Relaxed structures: amorphous SiO2/HfO2 with an oxide layer of 75% Sn and 25% B

Each slab has the added oxide between SiO2 below and HfO2 above. Learned potentials melted, quenched and relaxed it. DFT then relaxed only its middle, for up to 12 steps.

A slab (B2Hf24O111Si24Sn6), relaxed in r2SCAN:
167
Lattice="10.5 0 0 0 10.5 0 0 0 29" pbc="T T F"
O 7.792 6.409 5.271
O 9.318 0.576 5.385
O 6.5 4.325 5.424
O 5.131 6.697 5.379
O 0.735 9.336 5.409
O 4.4 3.028 5.461
O 9.634 3.344 5.555
O 1.735 3.892 5.646
O 7.236 1.981 5.71
O 2.828 7.731 5.668
Si 6.416 5.857 5.846
O 10.344 5.91 5.762
Si 8.843 1.992 6.045
Si 5.953 2.95 6.026
O 9.013 8.357 6.025
Si 9.833 9.723 6.121
Si 0.259 4.372 6.166
Si 9.035 6.769 6.227
Si 2.049 9.017 6.266
Si 3.193 3.701 6.375
O 2.794 10.474 6.374
Si 3.943 6.858 6.482
O 3.531 5.275 6.856
O 3.059 2.506 7.497
O 6.294 5.914 7.475
O 9.304 1.963 7.614
O 5.747 2.725 7.615
Si 2.815 0.906 7.726
O 4.352 7.884 7.718
O 1.593 8.544 7.749
O 9.842 10.011 7.721
O 0.318 4.396 7.793
O 8.743 6.346 7.799
Si 10.226 0.905 8.448
O 1.346 0.961 8.417
O 3.918 0.04 8.612
Si 7.461 5.685 8.577
O 7.516 4.09 8.894
Si 4.306 8.969 8.944
Si 6.325 3.015 9.087
Si 0.663 4.952 9.237
O 1.378 6.391 9.18
Si 1.655 7.976 9.28
O 5.763 9.027 9.646
O 7.054 1.738 9.751
O 3.13 8.34 9.871
O 9.65 0.94 9.95
O 5.147 3.612 10.029
O 1.641 3.89 9.963
O 7.234 6.433 9.985
O 9.784 4.951 10.096
O 0.63 8.594 10.37
Si 8.324 1.452 10.736
Sn 6.508 9.28 11.411
O 8.816 2.803 11.51
Si 1.811 3.642 11.553
Si 4.891 4.058 11.584
Si 9.487 4.29 11.554
Si 7.127 6.153 11.586
O 7.769 0.243 11.684
O 1.681 2.089 11.893
O 3.292 4.234 11.905
O 5.688 5.459 11.863
Si 0.743 8.757 11.991
O 8.358 5.273 12.196
O 0.468 4.316 12.275
O 7.245 7.626 12.277
O 1.547 10.09 12.377
O 5.526 2.922 12.53
O 1.617 7.529 12.637
O 9.739 8.707 12.589
O 4.929 9.109 12.553
Si 1.785 1.012 13.109
O 3.259 1.203 13.723
B 1.556 6.961 13.87
Hf 4.779 2.315 14.234
O 0.689 1.197 14.286
O 0.248 6.635 14.344
Sn 9.097 8.112 14.34
O 5.852 0.477 14.408
Sn 5.5 8.954 14.402
O 2.621 6.712 14.648
O 4.039 4.045 14.828
O 7.479 9.18 14.854
O 5.613 7.005 15.123
O 8.316 6.513 15.352
O 10.263 9.143 15.505
Sn 7.131 0.704 15.939
O 5.986 2.401 15.931
Hf 3.844 5.664 15.854
Hf 0.421 0.346 16.041
O 9.483 3.993 16.034
Sn 0.051 5.577 16.034
O 2.417 0.056 16.146
Si 6.847 6.414 16.089
O 4.448 9.222 16.075
O 9.007 1.2 16.286
O 1.784 4.713 16.474
O 6.2 4.995 16.469
B 3.41 9.905 16.706
O 0.128 6.891 17.455
O 6.943 7.256 17.52
O 6.72 10.07 17.523
O 3.922 4.556 17.599
O 4.088 7.046 17.61
O 0.511 2.103 17.691
Hf 9.07 2.985 17.668
O 3.951 2.141 17.829
Hf 5.659 3.413 17.842
O 7.301 2.082 17.945
Hf 2.276 3.357 18.012
Sn 5.364 8.597 18.129
O 3.618 9.82 18.09
O 0.721 9.786 18.217
O 8.337 4.66 18.488
Hf 0.324 7.949 19.013
O 5.688 4.881 19.312
Hf 3.789 5.931 19.307
Hf 7.379 6.139 19.329
Hf 7.347 0.581 19.383
Hf 0.208 0.825 19.399
Hf 4.037 0.866 19.409
O 2.285 4.561 19.487
O 9.049 10.117 19.517
O 2.135 1.752 19.729
O 9.193 2.178 19.705
O 5.606 10.013 19.695
O 5.605 2.116 19.782
O 9.033 7.324 19.798
O 2.128 7.431 19.761
O 5.578 7.369 19.784
O 0.36 6.166 21.449
O 3.86 6.167 21.449
O 0.36 0.915 21.457
O 3.857 0.916 21.457
O 7.358 0.916 21.458
O 7.361 6.167 21.45
O 0.36 3.442 21.647
O 3.857 3.442 21.644
O 7.358 3.443 21.646
O 0.359 8.693 21.646
O 3.865 8.695 21.646
O 7.363 8.696 21.643
Hf 2.108 2.325 21.939
Hf 5.607 2.327 21.936
Hf 9.108 2.327 21.938
Hf 2.112 7.579 21.929
Hf 5.613 7.579 21.93
Hf 9.11 7.578 21.932
Hf 0.361 4.914 23.034
Hf 3.859 4.915 23.032
Hf 7.36 4.915 23.034
Hf 0.36 10.162 23.04
Hf 3.862 10.162 23.039
Hf 7.362 10.163 23.04
O 2.107 0.955 23.415
O 5.605 0.959 23.413
O 9.112 0.957 23.413
O 2.108 6.207 23.402
O 5.61 6.21 23.404
O 9.113 6.208 23.406
O 2.11 3.765 23.464
O 5.607 3.769 23.458
O 9.109 3.767 23.461
O 2.113 9.013 23.459
O 5.615 9.015 23.462
O 9.108 9.014 23.464

A slab (B2Hf24O111Si24Sn6), relaxed in r2SCAN:
167
Lattice="10.5 0 0 0 10.5 0 0 0 29" pbc="T T F"
O 3.676 7.601 5.156
O 3.082 10.198 5.29
O 2.661 4.949 5.447
O 5.307 5.463 5.371
O 2.122 2.226 5.453
O 0.123 4.007 5.648
O 5.762 9.239 5.663
Si 3.829 6.07 5.753
Si 4.127 9.036 5.835
O 0.396 0.261 5.881
O 7.866 4.524 5.905
O 7.292 7.121 5.896
Si 1.979 0.696 6.029
O 8.884 2.026 6.006
Si 1.704 3.715 6.009
O 8.358 9.813 5.96
Si 9.169 3.607 6.33
Si 6.698 5.622 6.252
Si 7.172 8.71 6.329
Si 9.377 0.523 6.458
O 3.804 6.419 7.336
O 4.008 9.13 7.452
O 2.336 0.606 7.623
O 1.901 3.538 7.612
O 6.119 5.39 7.804
O 9.402 3.874 7.915
O 7.287 8.563 7.963
O 9.405 0.626 8.085
O 8.967 6.445 8.199
Si 3.455 10.267 8.447
Si 4.685 5.792 8.527
Si 9.754 5.168 8.82
O 0.86 5.498 8.872
Si 8.414 7.812 8.873
O 4.608 0.813 8.97
Si 2.038 4.311 9.015
O 3.615 4.71 9.134
O 9.662 8.785 9.134
Si 9.495 10.361 9.48
O 5.092 6.744 9.745
O 2.77 9.79 9.837
O 0.345 0.406 10.1
O 1.748 3.295 10.262
O 7.695 7.516 10.277
Si 5.151 1.315 10.426
O 9.333 4.928 10.356
O 8.282 0.068 10.533
O 6.392 2.375 10.549
Si 1.578 10.243 10.863
O 3.964 2.153 11.14
O 5.763 0.041 11.263
O 5.394 4.61 11.284
Si 4.92 6.141 11.252
Si 2.438 2.51 11.527
O 1.135 8.838 11.521
O 3.357 6.276 11.565
Si 6.338 3.426 11.819
Si 7.293 10.399 11.805
O 1.92 0.989 11.87
Si 9.053 4.925 11.945
Si 7.475 7.387 11.856
O 7.836 3.912 12.176
O 5.998 6.877 12.205
O 8.638 6.428 12.432
Sn 2.415 7.726 12.471
O 7.528 8.888 12.508
O 2.223 3.475 12.824
O 10.334 4.476 12.813
O 4.066 8.709 12.892
O 7.631 0.721 13.161
O 5.747 2.801 13.181
Si 1.257 4.555 13.578
O 1.722 6.188 13.604
O 1.811 8.848 14.132
O 9.599 9.158 14.349
Sn 3.92 9.289 14.73
Sn 7.762 9.825 14.689
O 5.681 10.244 14.763
Hf 5.922 1.885 14.892
O 4.063 5.313 15.111
O 7.21 6.021 15.148
Si 0.498 8.941 15.072
O 1.261 4.444 15.203
O 4.262 2.491 15.699
Sn 2.342 6.129 15.678
O 3.137 0.142 15.897
O 7.66 0.963 15.865
O 6.864 3.38 15.978
B 7.859 6.844 15.997
O 0.618 7.574 16.01
O 3.671 7.803 16.029
O 7.538 8.234 15.974
Sn 5.722 5.076 16.073
O 0.75 10.213 16.066
B 1.924 0.292 16.444
O 8.512 6.484 17.166
O 1.894 1.177 17.524
Hf 7.729 2.181 17.519
Sn 3.92 2.487 17.65
O 9.511 1.189 17.749
O 2.276 6.384 17.697
O 5.703 6.593 17.661
O 5.749 1.51 17.765
O 5.066 4.189 17.79
O 9.194 3.702 17.924
O 2.214 3.627 17.998
O 9.204 8.936 18.041
O 5.626 9.175 17.972
Hf 0.454 7.904 18.097
Hf 3.971 7.903 18.146
O 2.193 8.995 18.062
Hf 7.34 7.993 18.194
Hf 0.415 2.584 18.315
O 0.192 6.352 19.244
O 3.816 1.238 19.296
Hf 5.692 0.172 19.363
O 7.554 1.159 19.357
Hf 2.272 5.129 19.403
Hf 8.991 5.144 19.363
Hf 5.621 5.247 19.448
Hf 9.241 10.486 19.41
Hf 2.197 10.484 19.468
O 3.914 6.509 19.601
O 7.445 6.494 19.56
O 0.511 1.213 19.767
O 7.297 3.975 19.823
O 0.418 3.941 19.876
O 0.451 9.15 19.866
O 3.933 9.25 19.879
O 7.399 9.228 19.868
O 3.915 4.005 19.966
O 2.158 5.115 21.539
O 5.66 5.117 21.541
O 9.149 5.116 21.542
O 2.156 10.363 21.534
O 5.656 10.366 21.529
O 9.147 10.365 21.531
O 2.16 2.586 21.728
O 5.657 2.589 21.733
O 9.155 2.589 21.73
O 2.159 7.836 21.73
O 5.662 7.835 21.733
O 9.158 7.835 21.73
Hf 0.408 3.702 22.02
Hf 3.909 3.702 22.021
Hf 7.406 3.706 22.024
Hf 3.911 8.95 22.014
Hf 0.407 8.95 22.016
Hf 7.408 8.951 22.014
Hf 2.158 1.113 23.117
Hf 5.656 1.111 23.117
Hf 9.154 1.115 23.116
Hf 2.159 6.365 23.122
Hf 5.66 6.364 23.127
Hf 9.157 6.366 23.126
O 0.409 2.259 23.54
O 3.905 2.258 23.547
O 7.406 2.26 23.547
O 0.409 5.068 23.494
O 3.908 5.068 23.496
O 7.405 5.069 23.505
O 0.409 7.511 23.545
O 3.909 7.51 23.545
O 7.411 7.513 23.549
O 0.4 10.318 23.487
O 3.91 10.316 23.487
O 7.403 10.319 23.488

A slab (B2Hf24O111Si24Sn6), relaxed in r2SCAN:
167
Lattice="10.5 0 0 0 10.5 0 0 0 29" pbc="T T F"
O 2.317 4.683 5.152
O 4.77 3.497 5.345
O 10.159 4.002 5.314
O 4.715 6.122 5.423
O 7.372 3.883 5.704
Si 3.841 4.795 5.744
O 1.594 2.268 5.926
Si 1.159 3.825 5.941
O 6.919 7.622 5.956
O 6.469 1.469 6.178
Si 6.066 3.047 6.229
O 2.811 0.039 6.298
Si 8.874 3.632 6.266
O 8.157 9.908 6.299
Si 5.41 7.195 6.433
O 4.389 8.449 6.501
O 8.982 2.022 6.559
O 9.612 7.793 6.713
Si 8.081 8.376 6.84
Si 7.846 0.887 6.855
Si 2.26 1.358 7.075
Si 3.17 9.232 7.191
O 3.602 4.779 7.344
O 1.856 8.238 7.358
O 1.033 4.197 7.527
O 8.996 4.578 7.589
O 5.712 3.369 7.8
Si 0.318 7.854 7.834
O 3.384 2.216 7.887
O 5.585 6.609 7.948
O 1.217 0.791 8.177
Si 4.162 3.597 8.286
O 7.768 0.681 8.441
Si 10.361 4.846 8.441
O 7.567 8.204 8.399
O 0.245 6.421 8.607
O 3.718 9.927 8.568
O 10.392 9.069 8.81
Si 6.675 7.033 9.076
Si 0.66 10.389 9.38
O 7.57 5.817 9.639
Si 7.03 0.966 9.877
O 4.16 3.901 9.876
O 10.396 4.224 9.938
O 5.691 1.849 9.991
O 3.069 7.657 10.038
Si 3.277 9.281 10.002
O 10.243 0.789 10.3
O 5.934 7.563 10.45
O 1.858 9.937 10.389
O 6.809 9.981 10.457
O 8.007 1.719 10.932
Si 5.135 3.077 10.938
O 4.394 9.685 11.066
Si 5.854 8.993 11.254
Si 9.238 0.894 11.538
Si 0.107 4.613 11.509
O 6.272 4.046 11.559
Sn 7.565 5.634 11.586
O 1.005 5.953 11.604
Sn 2.667 6.872 11.78
O 8.505 7.361 12.031
O 4.227 2.423 12.109
O 8.784 9.979 12.103
O 9.145 4.662 12.22
O 0.858 3.51 12.436
O 4.104 5.748 12.562
O 0.346 8.593 12.746
O 2.45 1.025 12.805
B 3.822 1.292 12.802
O 9.891 1.674 12.771
O 6.006 8.603 12.817
Si 9.183 8.583 12.818
O 3.005 8.417 12.945
B 0.135 2.694 13.245
O 4.742 0.555 13.48
O 6.688 5.709 13.517
Sn 1.633 9.877 13.474
Si 5.031 5.874 13.855
Sn 4.654 9.171 14.156
O 8.793 8.753 14.384
O 0.09 2.868 14.624
O 4.595 7.084 14.842
O 0.335 0.226 14.89
Sn 7.06 4.188 14.963
O 5.088 4.679 15.021
O 2.856 9.685 15.075
O 7.254 2.36 15.513
Si 0.376 1.669 15.698
O 0.162 7.36 15.66
Hf 9.753 9.149 16.036
O 5.155 9.366 16.105
O 8.269 5.12 16.218
O 2.69 4.769 16.332
O 1.758 2.162 16.412
O 8.018 10.083 16.71
Hf 4.266 5.94 16.805
O 9.859 1.415 16.95
Hf 10.035 6.119 16.923
Hf 3.201 9.459 17.029
O 1.081 9.722 17.146
Si 2.041 3.581 17.189
Sn 7.816 1.535 17.292
O 6.12 6.77 17.324
O 2.924 7.5 17.25
O 8.624 7.727 17.389
O 0.493 4.205 17.562
O 5.442 4.194 17.62
Hf 6.551 8.865 17.602
Hf 7.16 5.145 18.123
O 6.264 0.526 18.174
O 2.997 0.52 18.405
O 8.271 3.159 18.449
O 0.384 7.204 18.388
O 2.928 3.277 18.494
O 4.691 9.063 18.603
Hf 0.88 0.15 18.891
O 3.796 5.833 18.861
O 9.006 5.614 18.993
Hf 2.217 7.064 19.173
O 9.758 9.64 19.283
Hf 10.161 3.856 19.425
Hf 9.059 7.839 19.428
Hf 4.653 0.389 19.466
Hf 4.517 3.992 19.475
O 7.198 8.666 19.549
O 0.622 2.079 19.664
O 6.301 5.288 19.846
O 1.823 9.011 19.776
O 5.337 2.186 19.87
O 1.241 5.336 19.851
O 2.94 0.259 21.361
O 8.191 0.252 21.369
O 2.938 3.761 21.366
O 8.188 3.758 21.369
O 2.933 7.268 21.364
O 8.185 7.257 21.368
O 0.414 0.26 21.556
O 5.665 0.259 21.562
O 0.412 3.761 21.557
O 5.665 3.759 21.563
O 0.409 7.262 21.557
O 5.66 7.259 21.56
Hf 1.53 2.01 21.847
Hf 1.526 5.513 21.848
Hf 1.529 9.011 21.846
Hf 6.78 2.008 21.855
Hf 6.777 5.511 21.854
Hf 6.778 9.009 21.853
Hf 4.193 0.258 22.947
Hf 9.448 0.256 22.949
Hf 4.193 3.758 22.95
Hf 4.19 7.261 22.948
Hf 9.443 7.259 22.95
Hf 9.445 3.758 22.95
O 2.901 2.012 23.318
O 8.154 2.011 23.325
O 2.898 5.515 23.319
O 8.151 5.511 23.323
O 2.9 9.015 23.319
O 8.151 9.008 23.326
O 0.094 2.008 23.37
O 5.341 2.008 23.376
O 0.091 5.51 23.373
O 5.338 5.51 23.376
O 0.093 9.009 23.372
O 5.341 9.007 23.375

A slab (B2Hf24O111Si24Sn6), relaxed in r2SCAN:
167
Lattice="10.5 0 0 0 10.5 0 0 0 29" pbc="T T F"
O 1.498 8.148 5.195
O 4.139 8.991 5.324
O 9.318 9.075 5.296
O 3.448 6.298 5.614
O 6.758 9.815 5.564
Si 2.994 7.885 5.798
Si 0.307 8.926 5.986
O 0.81 10.486 6.089
Si 8.231 9.89 6.223
Si 5.265 9.789 6.25
O 5.073 0.924 6.425
O 8.931 0.849 6.614
O 4.364 3.748 6.655
O 0.397 2.699 6.867
Si 3.603 5.219 6.875
Si 0.012 1.104 6.977
Si 4.455 2.186 7.262
O 2.082 4.79 7.306
O 2.825 8.132 7.405
O 10.45 8.149 7.404
O 2.952 1.601 7.46
O 5.263 8.869 7.628
O 8.076 9.159 7.656
Si 1.056 3.74 7.975
O 4.382 6.175 7.983
O 8.307 6.559 8.075
Si 9.045 8.014 8.234
Si 4.171 7.804 8.264
O 0.596 0.721 8.475
O 5.297 2.321 8.661
Si 2.056 1.378 8.793
O 6.665 4.502 8.776
O 10.365 4.466 8.782
O 1.808 2.917 9.22
Si 7.541 5.758 9.326
O 2.837 0.258 9.586
Si 5.818 3.467 9.698
O 3.974 8.229 9.79
O 9.38 8.421 9.805
O 6.62 6.72 10.221
Si 10.01 4.402 10.353
O 8.544 5.045 10.384
Si 3.576 9.642 10.423
O 4.579 4.207 10.463
O 6.746 2.805 10.909
O 10.071 2.889 11.011
O 4.866 10.451 10.982
O 0.478 5.329 11.223
Si 8.99 8.595 11.383
O 7.414 8.894 11.537
O 2.605 9.279 11.655
O 1.335 1.081 11.961
Si 4.385 4.809 11.989
O 4.57 6.415 12.111
O 9.529 7.301 12.141
Sn 6.261 7.401 12.083
Si 0.248 2.211 12.303
O 9.607 9.757 12.391
Si 6.506 2.854 12.525
Si 4.974 0.158 12.567
Si 10.375 6.013 12.591
O 3.056 4.24 12.665
Si 2.178 10.409 12.696
O 5.621 4.145 12.832
O 5.936 1.367 12.927
O 5.222 9.154 13.12
O 9.142 5.081 13.171
O 3.547 0.678 13.266
O 9.563 1.533 13.257
O 0.703 3.257 13.457
O 1.125 6.246 13.552
O 7.534 2.889 13.792
Si 9.279 10.493 13.793
O 1.558 9.643 13.921
O 6.985 7.366 13.982
Sn 9.367 3.593 14.392
Sn 2.174 4.724 14.37
O 7.78 10.405 14.484
Sn 6.065 8.807 14.929
B 1.108 10.261 15.064
O 10.226 10.293 15.117
O 3.549 5.923 15.189
O 0.192 4.784 15.415
O 5.389 0.122 15.51
Sn 6.976 1.561 15.526
Sn 3.676 1.434 15.66
O 2.485 3.088 15.673
B 3.502 7.128 15.8
O 1.951 0.384 15.907
O 5.336 2.649 15.912
O 8.732 2.573 15.977
O 4.845 7.751 16.098
O 2.391 7.807 16.157
Si 0.089 5.418 16.866
O 10.445 6.982 17.275
O 7.12 1.447 17.625
O 3.668 1.528 17.7
O 9.425 4.723 17.723
O 1.356 4.858 17.696
O 7.173 9.27 17.794
O 0.176 2.074 18.016
O 7.021 3.975 18.037
O 7.189 6.823 17.965
O 3.68 9.315 18.046
Hf 2.047 2.883 18.082
O 3.791 4.039 18.081
O 3.644 6.83 18.139
Hf 1.95 8.113 18.124
O 0.12 9.366 18.089
Hf 8.762 2.768 18.164
Hf 5.394 2.822 18.259
Hf 5.38 7.907 18.285
Hf 8.861 8.051 18.313
Hf 7.127 0.079 19.399
Hf 3.65 0.148 19.484
Hf 0.222 0.317 19.47
Hf 3.618 5.418 19.522
Hf 7.203 5.402 19.466
O 8.829 1.238 19.558
O 5.426 1.28 19.596
O 2 1.369 19.561
Hf 0.164 5.336 19.565
O 1.666 6.661 19.615
O 9.033 6.583 19.699
O 5.446 6.485 19.75
O 1.863 3.988 19.937
O 5.473 9.23 19.906
O 8.767 9.237 19.934
O 1.919 9.367 19.927
O 8.914 3.944 19.968
O 5.403 3.999 19.983
O 0.154 5.157 21.601
O 3.654 5.154 21.604
O 7.136 5.156 21.606
O 0.153 10.408 21.607
O 3.638 10.401 21.601
O 7.158 10.403 21.606
O 0.148 2.635 21.804
O 3.647 2.624 21.788
O 7.142 2.63 21.794
O 0.153 7.88 21.793
O 3.651 7.877 21.796
O 7.154 7.88 21.803
Hf 1.901 3.748 22.085
Hf 5.393 3.75 22.089
Hf 8.895 3.745 22.087
Hf 1.902 8.998 22.087
Hf 5.401 8.992 22.085
Hf 8.905 8.999 22.093
Hf 0.149 1.162 23.19
Hf 3.645 1.161 23.182
Hf 7.146 1.164 23.184
Hf 0.153 6.414 23.184
Hf 3.65 6.41 23.188
Hf 7.149 6.41 23.19
O 5.395 10.37 23.549
O 1.902 2.312 23.613
O 5.393 2.31 23.613
O 8.891 2.311 23.612
O 1.902 5.12 23.556
O 5.395 5.118 23.567
O 8.898 5.12 23.553
O 1.9 7.562 23.614
O 5.399 7.56 23.615
O 8.905 7.56 23.616
O 1.897 10.37 23.562
O 8.903 10.371 23.564

A slab (B2Hf24O111Si24Sn6), relaxed in r2SCAN:
167
Lattice="10.5 0 0 0 10.5 0 0 0 29" pbc="T T F"
O 9.98 6.447 5.071
O 8.835 9.25 5.091
O 1.002 4.284 5.417
O 8.344 1.584 5.498
Si 9.176 7.733 5.709
O 3.7 4.014 5.834
O 8.813 4.104 5.812
O 4.013 0.08 5.872
O 2.123 1.965 5.937
Si 10.143 5.045 5.911
O 7.734 7.048 5.901
O 5.351 8.254 5.865
Si 8.335 0.041 6.02
O 6.27 3.27 6.083
Si 2.203 3.553 6.242
Si 7.845 2.907 6.333
O 1.362 9.98 6.296
O 6.756 10.362 6.36
Si 2.582 0.539 6.525
O 5.545 5.747 6.452
Si 5.262 9.753 6.488
Si 6.294 7.138 6.582
Si 5.084 4.227 6.651
O 10.095 8.07 7.006
O 9.394 0.018 7.275
Si 0.196 9.522 7.361
O 10.331 5.324 7.513
O 1.98 3.914 7.831
O 7.871 2.614 7.948
O 2.798 0.661 8.124
O 6.611 7.559 8.13
O 4.989 9.603 8.075
O 4.756 4.007 8.22
Si 0.583 4.335 8.56
O 10.26 2.956 8.733
O 0.914 9.46 8.81
Si 6.087 8.729 9.106
Si 8.768 2.67 9.245
Si 2.302 10.111 9.302
Si 4.706 4.812 9.623
O 2.958 8.679 9.66
O 6.186 5.467 9.771
O 3.6 6.029 9.753
O 0.498 5.026 10.009
O 8.694 1.333 10.1
O 8.204 3.828 10.184
O 5.252 7.974 10.207
O 7.282 9.258 10.158
Si 3.75 7.519 10.408
O 2.232 0.497 10.644
Si 7.356 5.047 10.78
O 8.516 6.187 10.846
O 4.523 3.789 10.859
Si 10.097 5.819 11.103
O 0.392 7.229 11.206
Si 8.918 1.225 11.694
O 10.394 0.577 11.803
Si 7.456 9.257 11.826
O 3.649 7.615 12.034
Si 1.466 0.346 12.059
O 7.638 0.341 12.199
O 6.642 4.632 12.196
Si 5.105 3.981 12.387
O 8.902 2.582 12.521
O 6.317 8.365 12.547
O 10.14 5.129 12.571
O 8.835 8.808 12.733
O 1.679 9.402 12.734
O 4.492 10.047 12.871
Sn 0.802 7.728 13.005
Si 4.733 8.46 13.004
O 2.116 1.397 13.147
O 5.243 2.526 13.065
O 4.133 5 13.144
Sn 9.422 3.837 13.878
Sn 4.205 1.145 13.962
O 1.567 6.391 14.178
Si 9.178 9.421 14.265
O 10.231 0.149 14.436
O 4.502 7.72 14.432
Sn 3.496 6.039 14.695
O 10.156 8.126 14.683
Hf 1.249 1.217 15.095
O 0.363 3.015 15.073
O 7.887 9.853 15.122
O 3.006 0.023 15.223
O 3.207 2.551 15.314
O 8.116 2.925 15.319
O 9.565 5.185 15.397
O 5.451 0.965 15.678
O 4.266 4.677 15.936
Sn 7.508 1.096 16.015
B 3.818 3.444 16.179
Hf 0.249 6.746 16.225
O 2.419 6.502 16.428
Hf 9.598 3.613 16.795
Hf 3.745 0.64 17.017
O 9.421 1.461 16.976
O 1.643 0.932 17.107
O 9.073 7.396 17.093
O 3.987 2.893 17.457
O 0.057 5.341 17.799
O 6.997 0.823 17.916
O 8.025 4.264 17.908
O 0.995 7.912 17.939
O 3.697 9.262 17.947
O 0.38 3.016 18.345
Hf 2.888 6.971 18.291
Hf 0.174 1.063 18.557
O 4.791 6.674 18.593
Hf 8.803 6.307 18.666
O 3.977 1.105 19.096
B 5.783 5.935 19.097
O 2.546 5.175 19.222
O 9.39 10.053 19.236
O 5.665 4.582 19.446
O 6.972 6.506 19.381
Hf 4.093 3.1 19.474
O 1.566 10.444 19.614
Hf 7.446 0.304 19.697
Hf 0.841 4.285 19.749
Hf 0.488 8.743 19.667
Sn 7.628 3.63 19.755
Hf 3.821 9.781 19.846
O 5.805 9.77 20.013
O 8.93 1.996 20.051
O 9.345 4.769 20.106
O 6.101 2.215 20.16
O 2.239 2.737 20.208
O 9.524 7.443 20.176
O 2.424 7.91 20.155
O 0.582 3.584 21.807
O 4.081 3.583 21.811
O 7.585 3.587 21.813
O 0.587 8.834 21.82
O 4.096 8.837 21.818
O 7.591 8.838 21.823
O 0.587 1.06 22.002
O 4.087 1.061 22.008
O 7.587 1.064 22.014
O 0.587 6.313 22.006
O 4.087 6.313 22.005
O 7.587 6.314 22.013
Hf 2.336 2.178 22.292
Hf 5.836 2.179 22.299
Hf 9.338 2.179 22.295
Hf 2.338 7.429 22.3
Hf 5.839 7.43 22.305
Hf 9.339 7.433 22.305
Hf 0.585 4.842 23.39
Hf 4.083 4.843 23.392
Hf 7.585 4.844 23.397
Hf 0.589 10.097 23.398
Hf 4.088 10.095 23.4
Hf 7.589 10.096 23.404
O 2.335 0.747 23.823
O 5.835 0.746 23.828
O 9.342 0.747 23.825
O 2.334 3.553 23.761
O 5.834 3.553 23.766
O 9.336 3.555 23.764
O 2.336 5.993 23.821
O 5.833 5.993 23.828
O 9.338 5.994 23.825
O 2.341 8.804 23.769
O 5.839 8.806 23.774
O 9.339 8.806 23.777
